Relaxed structures from a DFT study of Mn on Al's site at the 1/2⟨110⟩ edge dislocation in Al (Fm-3m)

They can include metastable forms and reference structures, such as a clean host or a free molecule. Learned potentials proposed many of the starting structures, and made any amorphous part.

The defect in the perfect supercell (Al287Mn, net moment 1.8 μB), relaxed in PBEsol with the first 48 atoms held:
288
Lattice="22.7141 0 0 11.357 20.8642 0 0 0 9.8355" pbc="T T T"
Al 5.679 6.955 0
Al 8.518 6.955 0
Al 11.357 6.955 0
Al 14.196 6.955 0
Al 9.937 2.318 0.82
Al 18.455 9.273 0.82
Al 21.294 9.273 0.82
Al 24.134 9.273 0.82
Al 21.294 16.228 0.82
Al 8.518 4.637 1.639
Al 11.357 4.637 1.639
Al 19.875 11.591 1.639
Al 22.714 11.591 1.639
Al 9.937 0 2.459
Al 7.098 6.955 2.459
Al 9.937 6.955 2.459
Al 12.777 6.955 2.459
Al 21.294 13.91 2.459
Al 17.036 9.273 3.279
Al 19.875 9.273 3.279
Al 22.714 9.273 3.279
Al 25.553 9.273 3.279
Al 9.937 4.637 4.098
Al 21.294 11.591 4.098
Al 5.679 6.955 4.918
Al 8.518 6.955 4.918
Al 11.357 6.955 4.918
Al 14.196 6.955 4.918
Al 9.937 2.318 5.737
Al 18.455 9.273 5.737
Al 21.294 9.273 5.737
Al 24.134 9.273 5.737
Al 21.294 16.228 5.737
Al 8.518 4.637 6.557
Al 11.357 4.637 6.557
Al 19.875 11.591 6.557
Al 22.714 11.591 6.557
Al 9.937 0 7.377
Al 7.098 6.955 7.377
Al 9.937 6.955 7.377
Al 12.777 6.955 7.377
Al 21.294 13.91 7.377
Al 17.036 9.273 8.196
Al 19.875 9.273 8.196
Al 22.714 9.273 8.196
Al 25.553 9.273 8.196
Al 9.937 4.637 9.016
Al 21.294 11.591 9.016
Al 11.36 0 0.003
Al 14.203 -0.001 0.006
Al 17.04 6.95 0.003
Al 19.88 6.95 0.003
Al 22.713 6.952 0.002
Al 25.551 6.951 0
Al 17.028 20.861 0
Al 19.871 20.861 -0.001
Al 1.41 2.303 0.82
Al 4.253 2.31 0.819
Al 7.095 2.315 0.82
Al 12.778 2.317 0.821
Al 15.623 2.31 0.824
Al 18.466 2.305 0.821
Al 21.297 2.277 0.822
Al 7.099 9.274 0.821
Al 9.936 9.277 0.817
Al 12.773 9.274 0.82
Al 15.615 9.274 0.82
Al 26.973 9.274 0.819
Al 12.793 16.218 0.825
Al 15.614 16.23 0.82
Al 18.452 16.233 0.816
Al 24.137 16.233 0.821
Al 26.972 16.228 0.824
Al 29.794 16.216 0.828
Al 9.937 16.304 0.766
Al 2.833 4.627 1.64
Al 5.675 4.632 1.638
Al 14.2 4.633 1.639
Al 17.043 4.627 1.641
Al 19.882 4.626 1.643
Al 22.709 4.627 1.642
Al 8.519 11.598 1.632
Al 11.353 11.599 1.632
Al 14.192 11.594 1.638
Al 17.033 11.592 1.639
Al 25.555 11.593 1.639
Al 28.395 11.593 1.639
Al 11.312 18.549 1.566
Al 14.158 18.535 1.627
Al 17.023 18.546 1.637
Al 19.868 18.546 1.638
Al 22.719 18.547 1.641
Al 25.564 18.549 1.644
Al 28.427 18.539 1.633
Al 31.279 18.55 1.575
Al 9.936 13.922 2.443
Al 12.742 20.847 2.445
Al 15.592 20.851 2.447
Al 7.092 -0.001 2.459
Al 12.782 0.002 2.463
Al 21.296 0.005 2.504
Al 18.459 6.95 2.462
Al 24.131 6.95 2.461
Al 4.257 6.953 2.46
Al 15.618 6.953 2.46
Al 21.295 6.952 2.462
Al 12.774 13.909 2.458
Al 15.613 13.908 2.457
Al 18.454 13.912 2.457
Al 24.134 13.913 2.459
Al 26.973 13.91 2.461
Al 29.811 13.909 2.46
Al 26.994 20.855 2.454
Al 29.846 20.851 2.451
Al 11.352 16.242 3.237
Al 31.234 16.242 3.242
Al 2.833 2.31 3.276
Al 5.673 2.313 3.278
Al 8.517 2.315 3.28
Al 11.357 2.316 3.278
Al 14.198 2.312 3.281
Al 17.043 2.311 3.279
Al 19.879 2.313 3.29
Al 22.713 2.314 3.289
Al 5.68 9.275 3.276
Al 8.518 9.277 3.276
Al 11.354 9.277 3.276
Al 14.194 9.274 3.277
Al 14.194 16.229 3.284
Al 17.029 16.23 3.276
Al 19.874 16.229 3.276
Al 22.713 16.227 3.279
Al 25.557 16.23 3.281
Al 28.394 16.229 3.292
Al 4.255 4.634 4.098
Al 7.094 4.632 4.098
Al 12.78 4.633 4.097
Al 15.621 4.634 4.098
Al 18.462 4.633 4.1
Al 21.296 4.626 4.105
Al 24.131 4.634 4.099
Al 7.101 11.594 4.097
Al 9.935 11.602 4.091
Al 12.77 11.594 4.096
Al 15.61 11.594 4.098
Al 18.452 11.595 4.099
Al 24.137 11.596 4.098
Al 26.977 11.594 4.099
Al 12.761 18.545 4.093
Al 15.607 18.544 4.095
Al 18.452 18.546 4.097
Al 21.294 18.546 4.098
Al 24.136 18.546 4.1
Al 26.981 18.548 4.102
Al 29.827 18.547 4.103
Al 32.651 18.546 4.098
Al 2.837 -0.001 4.905
Al 5.674 -0.002 4.915
Al 8.518 0.001 4.918
Al 11.357 -0.001 4.92
Al 14.202 -0.002 4.92
Al 17.038 -0.001 4.913
Al 17.038 6.954 4.919
Al 19.878 6.951 4.92
Al 22.714 6.951 4.92
Al 25.552 6.953 4.92
Al 8.518 13.914 4.908
Al 11.353 13.915 4.907
Al 14.189 13.917 4.918
Al 17.034 13.916 4.915
Al 19.875 13.912 4.918
Al 22.714 13.913 4.916
Al 25.558 13.915 4.918
Al 28.399 13.918 4.92
Al 31.237 20.85 4.96
Al 11.354 20.85 4.955
Al 1.42 2.319 5.736
Al 4.258 2.318 5.735
Al 7.097 2.315 5.738
Al 12.777 2.316 5.739
Al 15.618 2.32 5.739
Al 18.458 2.319 5.739
Al 7.1 9.278 5.736
Al 9.937 9.276 5.734
Al 12.772 9.278 5.734
Al 15.614 9.275 5.736
Al 26.975 9.275 5.736
Al 9.935 16.223 5.692
Al 12.742 16.241 5.746
Al 15.594 16.237 5.743
Al 18.45 16.226 5.734
Al 24.139 16.229 5.737
Al 26.996 16.241 5.749
Al 21.296 2.306 5.754
Al 29.846 16.245 5.751
Al 2.836 4.635 6.558
Al 5.676 4.635 6.558
Al 14.199 4.636 6.558
Al 17.04 4.634 6.559
Al 19.879 4.629 6.564
Al 22.712 4.63 6.565
Al 8.522 11.601 6.554
Al 11.35 11.602 6.554
Al 14.188 11.601 6.555
Al 17.032 11.595 6.558
Al 25.557 11.596 6.558
Al 28.399 11.601 6.557
Al 11.31 18.542 6.622
Al 17.024 18.543 6.552
Al 19.869 18.546 6.556
Al 22.72 18.546 6.558
Al 25.565 18.546 6.559
Al 31.277 18.544 6.631
Al 14.162 18.553 6.564
Al 28.43 18.558 6.57
Al 1.437 0.012 7.368
Al 4.259 0 7.373
Al 15.618 -0.002 7.376
Al 18.439 0.01 7.371
Al 4.258 6.954 7.377
Al 15.617 6.954 7.377
Al 18.459 6.954 7.377
Al 21.296 6.95 7.379
Al 24.133 6.954 7.375
Al 12.765 13.923 7.375
Al 15.609 13.918 7.372
Al 18.453 13.911 7.375
Al 24.136 13.913 7.376
Al 26.979 13.918 7.377
Al 29.822 13.926 7.376
Al 9.935 13.951 7.375
Al 32.651 20.788 7.431
Al 18.451 20.859 7.376
Al 24.137 20.86 7.381
Al 2.841 2.319 8.198
Al 5.675 2.313 8.198
Al 8.516 2.317 8.197
Al 11.357 2.316 8.198
Al 14.201 2.316 8.202
Al 17.033 2.318 8.199
Al 19.881 2.28 8.201
Al 22.71 2.28 8.201
Al 5.681 9.277 8.196
Al 8.519 9.277 8.195
Al 11.352 9.277 8.194
Al 14.192 9.278 8.194
Al 14.163 16.242 8.201
Al 17.028 16.229 8.191
Al 19.871 16.228 8.193
Al 22.717 16.231 8.197
Al 25.561 16.231 8.197
Al 28.425 16.245 8.204
Al 11.309 16.297 8.214
Al 31.279 16.303 8.214
Al 4.257 4.634 9.019
Al 7.096 4.636 9.017
Al 12.778 4.636 9.017
Al 15.618 4.636 9.02
Al 18.463 4.627 9.018
Al 21.296 4.61 9.021
Al 24.127 4.627 9.015
Al 7.104 11.601 9.017
Al 9.936 11.618 9.011
Al 12.769 11.6 9.014
Al 15.613 11.592 9.012
Al 18.453 11.592 9.015
Al 24.135 11.592 9.015
Al 26.975 11.594 9.013
Al 12.686 18.545 9.018
Al 15.598 18.546 9.014
Al 18.445 18.546 9.013
Al 21.294 18.546 9.016
Al 24.143 18.547 9.019
Al 26.99 18.546 9.018
Al 29.902 18.547 9.014
Mn 32.651 18.546 9.016
Al 8.522 13.948 9.831
Al 11.351 13.947 9.831
Al 14.198 13.909 9.833
Al 17.03 13.912 9.83
Al 19.874 13.912 9.834
Al 22.716 13.911 9.834
Al 25.556 13.915 9.834
Al 28.391 13.909 9.834
Al 14.163 20.847 9.828
Al 31.279 20.795 9.819
Al 34.023 20.789 9.818
Al 28.425 20.85 9.831
